Relaxed point defects in Zr2Ca2Ag3AuO8 (P2)

Each is one defect in a periodic cell, named by the atoms that it adds and removes. Nearby atoms may have rearranged, and its site needn't be the most stable one. Unless it was free, the lattice is the bulk crystal's, which may come from another functional.

Zr in place of one O atom (Ag12Au4Ca8O31Zr9, charge +3, atomic moments summing to 0.6 μB), loosely relaxed in r2SCAN:
64
Lattice="4.7939 -6.8539 5.5525 4.7939 6.8539 5.5525 -3.476 0 11.0523" pbc="T T T"
O 0.554 0.814 2.091
O -0.312 -0.653 4.855
Ag 1.717 2.069 5.309
Ag 1.646 -0.853 5.534
O 3.539 -4.483 6.02
O 3.606 2.284 6.044
O 3.616 -0.829 6.285
O -1.266 0.695 7.527
O 5.257 0.667 7.682
O 5.347 4.43 7.847
Au 0.656 -2.443 7.899
Ag 0.68 0.676 8.249
Ca 3.918 -4.326 8.282
Zr 3.881 -0.797 8.316
Ca 4.019 2.589 8.305
Zr 4.132 6.035 8.308
O 2.623 -2.447 8.431
Au 6.361 -2.275 8.748
O 2.777 4.5 8.831
O 2.67 0.713 8.967
O -2.196 -0.72 10.295
O 3.722 -1.132 10.505
O 4.425 -4.358 10.646
Ca 1.653 -2.402 10.577
O 4.366 2.297 10.59
Ag 6.571 -0.359 10.871
Ag -0.182 2.573 10.989
Zr 3.036 -6.06 11.07
Zr 2.953 0.94 11.102
Ag 6.338 2.425 11.115
Ca 3.191 4.276 11.079
Ag -0.423 -0.388 11.243
Zr 4.751 -2.528 11.363
O 1.817 -4.451 11.479
O 1.783 2.475 11.542
O 8.484 -0.693 11.856
O 1.531 -0.525 11.879
O 3.542 0.711 13.1
O 3.725 -2.369 13.154
O 3.471 4.465 13.334
Au -0.955 -2.44 13.732
Ag 5.568 0.731 13.703
Ca 2.332 -4.301 13.763
Zr 2.247 -0.793 13.832
Zr 2.057 5.945 13.821
Ag -0.994 0.737 13.876
Ca 2.134 2.629 13.854
Au 5.63 -2.344 14.002
O 1.026 -2.426 14.131
O 0.846 4.484 14.303
O 7.514 0.714 14.525
O 0.966 0.677 14.565
O 2.669 -0.842 15.88
O 2.641 -4.402 16.06
O 2.658 2.346 16.113
Ca 1.227 -2.639 16.409
Ag 4.629 -0.889 16.542
Zr 1.409 -5.958 16.577
Zr 1.46 0.824 16.635
Ca 1.315 4.252 16.565
Ag 4.585 2.128 16.708
O 6.572 -0.741 17.233
Ag 3.763 0.741 19.365
O 5.718 0.791 20.039

Zr in place of one O atom (Ag12Au4Ca8O31Zr9, charge +1, atomic moments summing to 0.6 μB), loosely relaxed in r2SCAN:
64
Lattice="4.7939 -6.8539 5.5525 4.7939 6.8539 5.5525 -3.476 0 11.0523" pbc="T T T"
O 0.509 0.851 2.064
Ag 2.413 0.858 2.933
O -0.362 -0.675 4.815
Ag 1.598 -0.797 5.48
Ag 1.711 2.155 5.512
O 3.526 -4.451 5.971
O 3.689 2.303 6.082
O 3.592 -0.816 6.161
O -1.308 0.661 7.498
O 5.188 0.557 7.696
Au 1.244 -2.446 7.829
O 5.358 4.461 7.822
Ag 0.69 0.519 8.123
Ca 3.798 -4.347 8.215
Zr 3.66 -0.749 8.217
Ca 4.068 2.61 8.326
Zr 4.083 6.04 8.271
Ag 7.15 0.635 8.455
O 4.856 -2.38 8.735
O 2.739 4.508 8.749
Au 6.98 -2.395 8.819
O 2.634 0.902 8.901
O 3.154 -1.164 10.298
O -2.214 -0.72 10.25
O 4.431 -4.482 10.597
O 4.288 2.331 10.592
Ca 1.185 -2.355 10.748
Zr 3.008 -6.043 11.006
Zr 4.48 -2.494 10.954
Zr 2.891 0.935 11.04
Ag -0.232 2.672 10.987
Ca 3.168 4.282 11.074
Ag 6.387 -0.584 11.164
Ag 6.272 2.332 11.172
O 1.804 -4.424 11.438
Ag -0.585 -0.139 11.371
O 1.729 2.491 11.508
O 8.506 -0.686 11.807
O 1.374 -0.403 11.969
O 3.64 -2.322 12.898
O 3.454 0.76 13.067
O 3.379 4.463 13.355
Ag 5.527 0.78 13.618
Ca 2.393 -4.283 13.708
Au -0.948 -2.426 13.673
Au 5.615 -2.3 13.652
Zr 2.273 -0.78 13.781
Ca 2.12 2.614 13.812
Zr 2.16 5.947 13.758
O 1.033 -2.442 14.037
O 0.75 4.482 14.282
O 7.475 0.676 14.506
O 0.945 0.68 14.601
O 2.658 -0.877 15.84
O 2.607 -4.384 16.014
O 2.681 2.359 16.077
Ca 1.174 -2.631 16.326
Ag 4.642 -0.996 16.437
Zr 1.322 -5.956 16.491
Zr 1.486 0.826 16.626
Ca 1.339 4.259 16.566
Ag 4.576 1.9 16.757
O 6.549 -0.744 17.197
O 5.696 0.829 19.991

Zr in place of one O atom (Ag12Au4Ca8O31Zr9, charge +5, atomic moments summing to 0.6 μB), loosely relaxed in r2SCAN:
64
Lattice="4.7939 -6.8539 5.5525 4.7939 6.8539 5.5525 -3.476 0 11.0523" pbc="T T T"
O 0.506 0.797 2.073
O -0.346 -0.602 4.831
Ag 1.696 2.305 5.438
Ag 1.63 -0.714 5.502
Ca 4.778 4.248 5.554
O 3.457 -4.515 5.967
O 3.67 2.22 5.998
O 3.613 -0.912 6.23
O -1.287 0.73 7.501
O 5.322 0.574 7.625
O 5.273 4.461 7.899
Ag 0.771 0.757 8.031
Ca 3.827 -4.354 8.197
Zr 3.847 -0.752 8.218
Ca 4.057 2.561 8.294
Zr 4.001 6.051 8.28
Au 0.719 -2.366 8.359
O 2.751 4.461 8.805
O 2.689 -2.42 8.957
O 2.729 0.689 8.951
Au 7.039 -2.139 9.085
O 5.041 -1.735 9.671
O -2.184 -0.783 10.331
O 4.456 -4.44 10.513
Ag -0.288 0.363 10.538
O 4.268 2.239 10.585
Zr 3.102 -6.015 11.027
Zr 3.56 -2.671 10.985
Zr 2.703 1.073 11.055
Ag 6.258 2.227 11.068
Ca 3.28 4.324 11.108
Ag -0.285 2.93 11.186
Ca 0.365 -2.315 11.344
O 1.998 -4.083 11.382
Ag 6.237 -0.685 11.414
O 2.266 -1.004 11.496
O 1.735 2.685 11.646
O 8.387 -0.692 11.816
O 3.454 0.823 13.032
O 3.747 -2.472 13.078
O 3.56 4.547 13.443
Au 5.663 -2.417 13.727
Ag 5.458 0.801 13.729
Ca 2.406 -4.282 13.81
Au -1.068 -2.356 13.787
O 0.972 -2.334 13.809
Zr 2.428 -0.818 13.761
Ag -0.95 0.72 13.752
Zr 2.127 6.019 13.816
Ca 2.198 2.654 13.897
O 0.767 4.512 14.271
O 1.054 0.618 14.478
O 7.404 0.733 14.522
O 2.704 -0.966 15.785
O 2.561 -4.324 16.124
Ca 1.004 -2.67 16.147
O 2.786 2.336 16.159
Ag 4.82 1.703 16.437
Ag 4.674 -1.041 16.488
Zr 1.394 -5.988 16.586
Zr 1.537 0.803 16.565
O 6.582 -0.689 17.236
Ag 3.817 0.748 19.35
O 5.79 0.83 20.022

Zr in place of one O atom (Ag12Au4Ca8O31Zr9, charge -1, atomic moments summing to 0.7 μB), loosely relaxed in r2SCAN:
64
Lattice="4.7939 -6.8539 5.5525 4.7939 6.8539 5.5525 -3.476 0 11.0523" pbc="T T T"
Ag 1.777 -0.307 4.578
O -0.473 -0.789 4.928
Zr 4.725 0.783 5.533
Ag 1.509 2.491 5.481
Ca 4.713 4.149 5.499
Ca 4.753 -2.573 5.562
O 3.473 2.349 6.008
O 3.267 -4.234 6.06
O 3.402 -0.762 6.158
O 4.585 -6.382 7.12
O 5.049 0.683 7.628
O -1.396 0.717 7.668
O 5.177 -2.348 7.842
O 5.138 4.502 7.764
Ca 4.002 -4.343 8.319
Au 0.666 -2.442 8.343
Zr 3.699 -0.856 8.281
Ca 3.795 2.526 8.285
Zr 3.839 5.963 8.541
O 2.607 -2.55 8.804
O 2.598 4.411 8.916
O 2.51 0.696 9.021
Ag 0.205 0.643 9.46
O 4.3 -0.8 10.269
O 4.259 2.389 10.486
O 4.317 -4.509 10.615
Ag 6.502 -1.191 10.757
Zr 8.499 0.872 10.77
Ag -0.077 -1.585 10.996
Ca 3.169 -2.618 11.125
Zr 3.071 0.789 11.099
Zr 3.032 -5.984 11.153
Ag 6.087 2.64 11.227
Ca 3.055 4.206 11.193
Ag -0.104 2.998 11.341
O 1.782 -4.435 11.623
Zr -1.812 0.599 11.678
O 1.942 2.323 11.772
O 1.936 -0.827 11.853
Ag 5.929 0.206 12.969
O 3.7 0.62 13.168
O 3.52 -2.519 13.5
O 3.503 4.543 13.456
Au -1.108 -2.307 13.668
Ca 2.145 -4.278 13.883
Zr 2.309 -0.831 13.854
Zr 2.159 6.028 13.866
Au 5.435 -2.515 14.036
Ag -0.862 1.686 13.994
Ca 2.546 2.501 13.956
O 0.907 4.361 14.215
O 0.845 -2.346 14.269
O 1.154 0.753 14.517
O 7.407 0.711 14.661
O 2.619 -0.815 16.001
O 1.841 6.259 15.99
O 2.171 -4.816 16.219
O 2.599 2.342 16.274
Ag 4.559 -0.925 16.705
Ag 4.566 2.417 16.805
O 6.512 -0.765 17.384
Ag 3.538 0.674 19.145
Au 3.697 -2.399 19.319
O 5.451 0.842 19.826

Zr in place of one O atom (Ag12Au4Ca8O31Zr9, charge -3, atomic moments summing to 0.7 μB), loosely relaxed in r2SCAN:
64
Lattice="4.7939 -6.8539 5.5525 4.7939 6.8539 5.5525 -3.476 0 11.0523" pbc="T T T"
Ag 1.862 1.111 2.813
Au 2.465 -3.466 3.211
Ag 1.801 -1.042 4.504
O -0.708 -0.767 4.923
Ca 4.034 4.302 5.366
Zr 4.743 0.921 5.501
Ag 1.448 2.151 5.601
O 3.608 -4.386 6.219
O 3.443 -0.717 6.206
O 3.376 2.298 6.193
O 4.986 4.609 7.384
O 5.256 0.655 7.566
O -1.291 0.786 7.629
O 5.232 -2.315 7.868
Au 0.696 -2.559 8.154
Zr 3.851 -0.75 8.215
Ca 3.968 -4.158 8.415
Ag 0.682 0.966 8.372
Ca 4.292 2.608 8.368
Zr 3.83 6.006 8.456
O 2.625 -2.387 8.752
O 2.72 4.351 8.782
O 2.71 0.861 8.953
Ag 0.262 -1.019 10.311
O 4.358 -0.687 10.315
O 4.292 -4.476 10.663
O 4.313 2.471 10.678
Zr 2.958 -5.979 11.14
Ca 3.107 -2.541 11.098
Zr 3.026 0.945 11.082
Ca 2.85 4.245 11.1
Ag 6.216 -0.423 11.177
Ag 6.323 2.692 11.322
Ag -0.421 1.412 11.418
O 1.725 -4.423 11.517
O 1.666 2.342 11.546
O 1.975 -0.712 11.861
O 8.123 -0.382 11.971
Zr -1.566 -1.368 12.447
O 3.582 0.906 13.159
O 3.646 -2.395 13.348
O 3.505 4.349 13.293
Ca 2.161 -4.188 13.794
Au 5.571 -2.44 13.803
Ag 5.539 1.038 13.781
Ca 2.101 2.588 13.833
Zr 2.334 -0.769 13.894
Zr 2.457 5.985 14.035
O 0.904 4.553 14.167
O 1.129 -2.231 14.317
O 0.952 0.712 14.517
O 7.466 0.836 14.541
O 2.535 -4.364 16.01
O 2.728 -0.61 16.005
O 2.336 2.581 16.124
O 2.222 5.907 16.206
Zr 1.312 -5.844 16.534
Ca 1.354 -2.499 16.583
Ag 4.61 -0.649 16.821
Ag 4.375 2.981 16.972
O 6.542 -0.693 17.533
Au 3.724 -2.338 19.292
Ag 3.807 0.659 19.328
O 5.835 0.67 20.094

Zr in place of one O atom (Ag12Au4Ca8O31Zr9, charge -5, atomic moments summing to 0.6 μB), loosely relaxed in r2SCAN:
64
Lattice="4.7939 -6.8539 5.5525 4.7939 6.8539 5.5525 -3.476 0 11.0523" pbc="T T T"
Ag 1.939 1.276 2.888
Au 2.459 -3.407 3.225
Ag 1.788 -0.976 4.488
O -0.689 -0.785 4.86
Ca 4.102 4.261 5.356
Ca 4.725 -2.52 5.501
Ag 1.456 2.175 5.648
O 3.406 -0.705 6.212
O 3.391 2.288 6.229
O 3.628 -4.454 6.295
O 4.995 4.603 7.397
O 5.27 0.639 7.554
O -1.319 0.762 7.59
O 5.229 -2.3 7.831
Au 0.698 -2.569 8.188
Zr 3.844 -0.744 8.205
Ca 4.04 -4.159 8.442
Ca 4.32 2.597 8.378
Zr 3.805 6.01 8.384
O 2.638 -2.41 8.74
Ag 0.539 1.184 8.737
O 2.722 4.312 8.771
O 2.751 0.873 8.919
O 4.309 -0.739 10.312
Ag 0.251 -1.012 10.359
O 4.297 -4.473 10.687
O 4.308 2.391 10.687
Zr 2.943 0.926 11.034
Zr 2.981 -6.011 11.125
Ca 3.022 -2.579 11.083
Ag 6.182 -0.488 11.117
Ca 2.944 4.226 11.093
Ag 6.335 2.831 11.317
O 1.711 -4.527 11.464
Ag -0.448 1.432 11.469
O 1.68 2.397 11.55
O 2 -0.731 11.904
O 8.078 -0.451 11.891
Zr -1.598 -1.24 12.499
O 3.594 0.899 13.134
O 3.647 -2.478 13.323
O 3.515 4.341 13.31
Ag 5.563 1.078 13.711
Ca 2.081 -4.221 13.752
Au 5.57 -2.529 13.801
Ca 2.094 2.568 13.817
Zr 2.411 -0.797 13.918
Zr 2.446 5.991 14.02
O 0.907 4.548 14.151
O 1.147 -2.218 14.294
O 1.024 0.654 14.513
O 7.481 0.849 14.502
O 2.458 -4.322 15.95
O 2.731 -0.663 16.045
O 2.286 2.553 16.076
O 2.248 5.893 16.178
Zr 1.284 0.917 16.54
Zr 1.344 -5.857 16.553
Ag 4.615 -0.728 16.843
Ag 4.451 3.309 17.055
O 6.565 -0.754 17.492
Au 3.724 -2.362 19.276
Ag 3.815 0.711 19.32
O 5.836 0.637 20.08

Zr in place of one Ag atom (Ag11Au4Ca8O32Zr9, charge +3), loosely relaxed in r2SCAN:
64
Lattice="4.7939 -6.8539 5.5525 4.7939 6.8539 5.5525 -3.476 0 11.0523" pbc="T T T"
O 0.725 0.721 2.128
Au 2.356 -2.363 2.805
Zr 1.851 0.26 3.632
O 0.074 -0.481 4.535
Ag 1.57 2.513 5.524
Zr 4.819 0.874 5.612
O 3.602 -4.495 6.027
O 3.518 2.429 6.034
Ag 1.426 -1.422 6.065
O 3.486 -0.718 6.238
O -1.265 0.736 7.546
O 5.23 0.744 7.638
O 5.196 -2.38 7.877
O 5.211 4.526 7.862
Zr 3.738 5.978 8.194
Ca 3.848 -4.222 8.274
Au 7.151 -2.339 8.334
Zr 3.905 -0.825 8.327
Ag 0.675 0.754 8.323
Ca 3.935 2.578 8.335
Au 0.592 -2.484 8.414
O 2.567 -2.368 8.805
O 2.593 4.462 8.821
O 2.639 0.747 9.021
O -2.127 -0.725 10.293
O 4.383 -0.712 10.389
O 4.422 -4.433 10.528
O 4.413 2.383 10.605
Ag -0.129 2.503 10.882
Ag -0.153 -0.765 10.955
Ag 6.369 -0.723 11.044
Zr 3.09 -5.918 11.06
Ca 3.112 -2.546 11.079
Zr 3.099 0.887 11.102
Ag 6.399 2.388 11.09
Ca 3.122 4.22 11.104
O 1.817 -4.46 11.479
O 1.818 2.422 11.507
O 1.763 -0.721 11.754
O 8.365 -0.669 11.751
O 3.372 0.768 13.223
O 3.456 -2.335 13.406
O 3.448 4.393 13.42
Ca 2.186 -4.258 13.784
Zr 2.132 -0.844 13.81
Ca 1.97 2.584 13.789
Zr 2.197 6.014 13.782
Au 5.413 -2.358 13.897
Ag 5.391 0.763 13.894
O 0.82 -2.407 14.297
O 0.838 4.548 14.275
O 7.448 0.71 14.531
O 0.391 0.606 14.604
O 2.582 -0.66 15.853
O 2.659 -4.424 16.038
O 2.575 2.355 16.025
Ag 4.609 2.393 16.43
Zr 1.448 -5.941 16.514
Ag 4.627 -0.756 16.526
Ca 1.39 -2.566 16.616
Ca 1.391 4.285 16.56
O 6.667 -0.732 17.216
Ag 3.735 0.714 19.387
O 5.726 0.753 20.053

Zr in place of one Ag atom (Ag11Au4Ca8O32Zr9, charge +2, atomic moments summing to 0.7 μB), loosely relaxed in r2SCAN:
64
Lattice="4.7939 -6.8539 5.5525 4.7939 6.8539 5.5525 -3.476 0 11.0523" pbc="T T T"
O 0.713 0.673 2.084
Au 2.352 -2.427 2.826
Zr 1.864 0.38 3.662
O 0.065 -0.403 4.556
Ag 1.56 2.648 5.528
Zr 4.814 0.879 5.616
Ag 1.525 -1.757 5.803
O 3.599 -4.503 6.041
O 3.529 2.434 6.037
O 3.465 -0.698 6.231
O -1.27 0.73 7.558
O 5.217 0.756 7.647
O 5.195 -2.35 7.871
O 5.185 4.483 7.872
Zr 3.799 5.994 8.217
Ca 3.907 -4.22 8.295
Au 0.598 -2.439 8.344
Au 7.149 -2.337 8.349
Zr 3.876 -0.811 8.303
Ca 3.9 2.588 8.329
Ag 0.656 0.758 8.354
O 2.567 -2.376 8.768
O 2.594 4.496 8.838
O 2.624 0.745 9.034
O -2.127 -0.731 10.284
O 4.368 -0.721 10.385
O 4.369 -4.361 10.576
O 4.41 2.378 10.603
Ag -0.126 2.503 10.879
Ag -0.162 -0.776 10.957
Zr 3.127 -5.908 11.061
Ca 3.048 -2.537 11.074
Ag 6.359 -0.773 11.051
Zr 3.109 0.877 11.116
Ag 6.403 2.294 11.071
Ca 3.106 4.227 11.101
O 1.805 -4.474 11.494
O 1.823 2.422 11.508
O 1.746 -0.704 11.764
O 8.357 -0.677 11.755
O 3.386 0.763 13.225
O 3.461 -2.326 13.399
O 3.443 4.411 13.399
Ca 2.191 -4.255 13.789
Zr 2.104 -0.85 13.829
Ca 1.977 2.584 13.794
Zr 2.172 6.022 13.772
Au 5.416 -2.335 13.896
Ag 5.402 0.774 13.91
O 0.849 -2.43 14.301
O 0.84 4.537 14.291
O 7.454 0.73 14.533
O 0.46 0.607 14.604
O 2.593 -0.668 15.866
O 2.657 -4.426 16.05
O 2.58 2.355 16.015
Zr 1.455 -5.957 16.538
Ag 4.631 -0.748 16.522
Ag 4.596 2.391 16.489
Ca 1.383 -2.562 16.613
Ca 1.413 4.278 16.586
O 6.657 -0.723 17.217
Ag 3.732 0.765 19.378
O 5.722 0.753 20.063

Zr in place of one Au atom (Ag12Au3Ca8O32Zr9, charge +3), loosely relaxed in r2SCAN:
64
Lattice="4.7939 -6.8539 5.5525 4.7939 6.8539 5.5525 -3.476 0 11.0523" pbc="T T T"
O 0.428 0.664 2.011
Ag 2.393 0.649 2.779
O -0.433 -0.765 4.848
Zr 4.669 -6.039 5.54
Ag 1.565 -0.818 5.574
Ca 4.746 4.212 5.568
Ag 1.57 2.264 5.705
O 3.521 -4.453 6.099
O 3.598 2.253 6.139
O 3.591 -0.777 6.268
O -1.363 0.694 7.647
O 5.638 0.404 7.671
O 5.242 4.482 7.837
O 5.587 -2.257 8.037
Au 0.655 -2.47 8.301
Zr 3.857 -0.874 8.311
Ag 0.663 0.697 8.302
Zr 3.905 5.998 8.349
Ca 4.096 -4.3 8.365
Ca 3.946 2.592 8.364
O 2.662 -2.461 8.718
O 2.616 4.44 8.778
O 2.689 0.698 8.955
O -2.277 -0.78 10.329
O 4.374 -0.772 10.382
O 4.348 2.359 10.619
O 4.39 -4.508 10.656
Ag -0.252 2.273 10.891
Ag -0.255 -0.82 11.039
Zr 3.069 -5.993 11.065
Ca 3.053 -2.622 11.065
Zr 3.05 0.861 11.089
Ca 3.049 4.229 11.085
Ag 6.249 -0.833 11.19
Ag 6.319 2.441 11.168
O 1.769 -4.495 11.533
O 1.72 2.341 11.499
O 1.746 -0.756 11.75
O 8.199 -0.807 11.804
O 3.46 0.75 13.162
O 3.494 -2.408 13.375
O 3.441 4.385 13.433
Ca 2.178 -4.259 13.786
Au -1.077 -2.263 13.82
Zr 2.199 -0.852 13.802
Ag 5.455 0.814 13.849
Ca 2.011 2.552 13.79
Zr 2.26 5.98 13.839
Au 5.452 -2.42 13.854
O 0.523 4.591 14.119
O 0.87 -2.375 14.309
O 7.448 0.754 14.547
O 0.885 0.667 14.594
O 2.701 -0.811 15.899
O 2.514 -4.608 16.01
O 2.595 2.396 16.055
Ag 4.651 -0.821 16.519
Ag 4.594 2.442 16.522
Ca 1.366 -2.641 16.582
Zr 1.442 0.816 16.618
O 6.527 -0.766 17.325
Zr 3.72 -1.111 19.378
Ag 3.717 1.962 19.37
O 5.255 0.394 20.037

Zr in place of one Au atom (Ag12Au3Ca8O32Zr9, charge +2, atomic moments summing to 0.7 μB), loosely relaxed in r2SCAN:
64
Lattice="4.7939 -6.8539 5.5525 4.7939 6.8539 5.5525 -3.476 0 11.0523" pbc="T T T"
O 0.443 0.678 2.015
Ag 2.393 0.65 2.785
O -0.409 -0.758 4.842
Zr 4.666 -6.044 5.531
Ca 4.726 4.22 5.549
Ag 1.575 -0.8 5.566
Ag 1.566 2.297 5.702
O 3.527 -4.451 6.096
O 3.595 2.257 6.131
O 3.58 -0.773 6.267
O 5.594 0.412 7.688
O -1.354 0.706 7.656
O 5.244 4.469 7.832
O 5.53 -2.279 8.007
Au 0.652 -2.477 8.302
Zr 7.192 -1.165 8.34
Zr 3.86 -0.877 8.322
Ag 0.662 0.718 8.303
Zr 3.917 6.004 8.339
Ca 4.107 -4.29 8.365
Ca 3.944 2.587 8.357
O 2.652 -2.471 8.717
O 2.622 4.443 8.779
O 2.678 0.711 8.947
O -2.265 -0.777 10.327
O 4.303 -0.776 10.398
O 4.354 2.351 10.612
O 4.385 -4.494 10.66
Ag -0.246 2.297 10.888
Ag -0.263 -0.802 11.042
Zr 3.072 -6.001 11.067
Ca 3.028 -2.62 11.065
Zr 3.051 0.854 11.089
Ca 3.071 4.231 11.083
Ag 6.326 2.418 11.16
Ag 6.216 -0.849 11.252
O 1.764 -4.503 11.54
O 1.726 2.353 11.494
O 8.232 -0.784 11.834
O 1.722 -0.747 11.756
O 3.45 0.751 13.163
O 3.489 -2.404 13.371
O 3.446 4.377 13.433
Ca 2.184 -4.261 13.794
Au -1.078 -2.285 13.822
Zr 2.186 -0.846 13.812
Ag 5.456 0.799 13.85
Ca 2 2.561 13.789
Zr 2.25 5.977 13.827
Au 5.452 -2.42 13.851
O 0.578 4.567 14.145
O 0.868 -2.387 14.316
O 7.459 0.755 14.547
O 0.872 0.681 14.592
O 2.669 -0.791 15.869
O 2.519 -4.602 16.016
O 2.592 2.398 16.057
Ag 4.679 -0.818 16.472
Ag 4.59 2.416 16.524
Ca 1.385 -2.633 16.601
Zr 1.45 0.81 16.63
O 6.6 -0.767 17.305
Ag 3.728 1.925 19.348
O 5.292 0.398 20.031

Au in place of one O atom (Ag12Au5Ca8O31Zr8, charge +1), loosely relaxed in r2SCAN:
64
Lattice="4.7939 -6.8539 5.5525 4.7939 6.8539 5.5525 -3.476 0 11.0523" pbc="T T T"
Au 1.504 0.167 2.124
Au 2.342 -2.512 2.757
Ag 2.658 2.12 3.387
O -0.499 -0.819 4.783
Ca 4.742 -2.611 5.515
Ag 1.496 -0.784 5.453
Ag 1.453 2.434 5.815
O 3.558 -4.539 6.121
O 3.5 2.367 6.053
O 3.454 -0.729 6.206
O -1.304 0.692 7.553
O 5.215 0.68 7.621
O 5.247 -2.333 7.795
O 5.156 4.373 7.87
Ca 4.058 -4.265 8.349
Au 0.694 -2.447 8.261
Zr 3.872 -0.856 8.282
Ag 0.652 0.698 8.269
Ca 3.954 2.489 8.332
Zr 3.738 5.847 8.325
O 2.65 -2.475 8.729
O 2.546 4.313 8.786
O 2.602 0.696 8.998
O -2.204 -0.771 10.256
O 4.343 -0.779 10.352
O 4.331 -4.478 10.633
O 4.352 2.33 10.617
Zr 3.057 -6.013 11.037
Ca 3.007 -2.603 11.045
Ag -0.232 -0.8 10.99
Ag 6.311 -0.765 11.117
Zr 3.048 0.828 11.083
Ca 3.043 4.184 11.086
Ag -0.259 2.335 11.164
Ag 6.338 2.338 11.17
O 1.767 -4.516 11.515
O 1.766 2.332 11.601
O 1.719 -0.758 11.744
O 8.332 -0.692 11.817
O 3.51 0.654 13.148
O 3.46 -2.38 13.341
O 3.528 4.456 13.348
Ca 2.227 -4.269 13.773
Au 5.397 -2.449 13.806
Zr 2.11 -0.848 13.818
Ag 5.505 0.71 13.778
Zr 2.206 5.974 13.754
Ca 2.327 2.541 13.859
O 0.88 4.452 14.245
O 0.831 -2.433 14.255
O 0.95 0.739 14.521
O 7.499 0.728 14.467
O 2.587 -0.793 15.9
O 2.568 -4.484 16.043
O 2.588 2.387 16.145
Zr 1.279 -5.986 16.413
Ag 4.561 -0.816 16.587
Zr 1.334 0.834 16.588
Ag 4.57 2.388 16.638
Ca 1.32 4.253 16.589
O 6.544 -0.769 17.254
Au 3.729 -2.209 19.278
Ag 3.703 0.792 19.318
O 5.68 0.737 19.973

Au in place of one O atom (Ag12Au5Ca8O31Zr8, charge +3), loosely relaxed in r2SCAN:
64
Lattice="4.7939 -6.8539 5.5525 4.7939 6.8539 5.5525 -3.476 0 11.0523" pbc="T T T"
Au 2.328 -2.478 2.868
Au 2.737 2.157 3.232
O -0.521 -0.803 4.77
Ag 1.455 -0.82 5.511
Ca 4.769 -2.583 5.561
Zr 4.729 0.864 5.575
Ag 1.484 2.43 5.723
O 3.514 -4.486 6.122
O 3.506 2.434 6.122
O 3.423 -0.726 6.242
O -1.304 0.714 7.571
O 5.187 0.687 7.623
O 5.197 -2.339 7.854
O 5.177 4.553 7.927
Ag 0.671 0.779 8.236
Ca 3.893 -4.208 8.349
Au 0.653 -2.446 8.265
Au 7.134 -2.216 8.313
Zr 3.828 -0.823 8.315
Ca 4.015 2.527 8.387
Zr 3.606 5.82 8.386
O 2.589 -2.42 8.778
O 2.497 4.264 8.826
O 2.601 0.749 9.016
O -2.233 -0.662 10.326
O 4.346 -0.738 10.377
O 4.348 -4.497 10.591
Ag -0.085 -0.934 10.59
O 4.317 2.362 10.673
Zr 3.042 -5.985 11.06
Ca 3.064 -2.593 11.079
Zr 3.026 0.839 11.108
Ca 2.98 4.188 11.124
Ag 6.315 -0.698 11.158
Ag -0.294 2.271 11.198
Ag 6.297 2.393 11.197
O 1.767 -4.487 11.527
O 1.715 2.326 11.627
O 1.703 -0.771 11.744
O 8.372 -0.622 11.886
Ag -1.244 -0.014 12.808
O 3.442 0.665 13.191
O 3.429 -2.37 13.375
O 3.485 4.447 13.377
Ca 2.235 -4.259 13.794
Au 5.357 -2.457 13.849
Zr 2.092 -0.868 13.818
Ag 5.434 0.72 13.835
Zr 2.22 5.995 13.769
Ca 2.28 2.553 13.879
O 0.819 -2.46 14.312
O 0.826 4.559 14.31
O 0.75 0.683 14.518
O 7.446 0.739 14.484
O 2.544 -0.72 15.884
O 2.558 2.371 16.146
O 2.533 -4.563 16.152
Zr 1.104 -5.968 16.304
Ag 4.53 -0.75 16.586
Ag 4.566 2.387 16.596
Ca 1.351 4.287 16.636
O 6.517 -0.747 17.292
Ag 3.67 0.738 19.248
O 5.627 0.783 19.896

Au in place of one O atom (Ag12Au5Ca8O31Zr8, charge -1), loosely relaxed in r2SCAN:
64
Lattice="4.7939 -6.8539 5.5525 4.7939 6.8539 5.5525 -3.476 0 11.0523" pbc="T T T"
O 0.336 0.732 2.08
Au 2.364 -2.405 2.903
O -0.445 -0.758 4.85
Zr 4.727 0.846 5.528
Ag 1.544 2.449 5.451
Zr 4.733 -5.991 5.554
Ag 1.538 -0.989 5.578
O 3.561 -4.363 6.054
O 3.497 2.399 6.054
O 3.553 -0.882 6.277
O 5.115 0.719 7.649
O -1.336 0.77 7.644
O 5.219 4.466 7.94
Ca 3.688 -4.345 8.324
Au 0.64 -2.373 8.263
Zr 3.716 -0.729 8.349
Ag 7.078 0.428 8.334
Ag 0.615 0.788 8.322
Ca 3.903 2.609 8.334
Zr 3.918 6.027 8.324
Au 5.881 -2.431 8.697
O 2.557 4.476 8.746
O 2.582 -2.384 8.82
O 2.567 0.813 9.051
O -2.159 -0.682 10.417
O 4.272 -0.639 10.455
O 4.342 -4.522 10.587
O 4.365 2.45 10.603
Ag -0.152 2.254 10.68
Ag 6.371 2.543 11.045
Zr 3.088 -6.008 11.141
Ca 3.159 -2.579 11.116
Ag 6.28 -0.817 11.105
Ag -0.195 -0.72 11.064
Ca 2.953 4.28 11.061
Zr 3.126 0.923 11.185
O 1.789 -4.442 11.491
O 1.808 2.363 11.551
O 8.253 -0.785 11.805
O 1.754 -0.732 11.771
O 3.445 0.728 13.236
O 3.497 4.46 13.314
O 3.4 -2.403 13.435
Ag -1.145 1.712 13.599
Ca 1.994 -4.301 13.782
Zr 2.031 -0.828 13.841
Au 5.372 -2.424 13.873
Ag 5.41 0.688 13.892
Ca 2.143 2.594 13.874
Zr 2.138 5.963 13.905
O 0.834 -2.401 14.427
O 0.785 0.723 14.536
O 1.042 4.462 14.518
O 7.357 0.667 14.601
O 2.536 -4.605 15.941
O 2.596 -0.666 15.862
O 2.593 2.32 16.163
Ag 4.638 -0.6 16.421
Ag 4.596 2.394 16.556
Ca 1.629 -2.629 16.666
Ca 1.408 4.257 16.684
O 6.55 -0.682 17.355
Au 4.442 -2.703 18.114
O 5.563 0.634 20.078
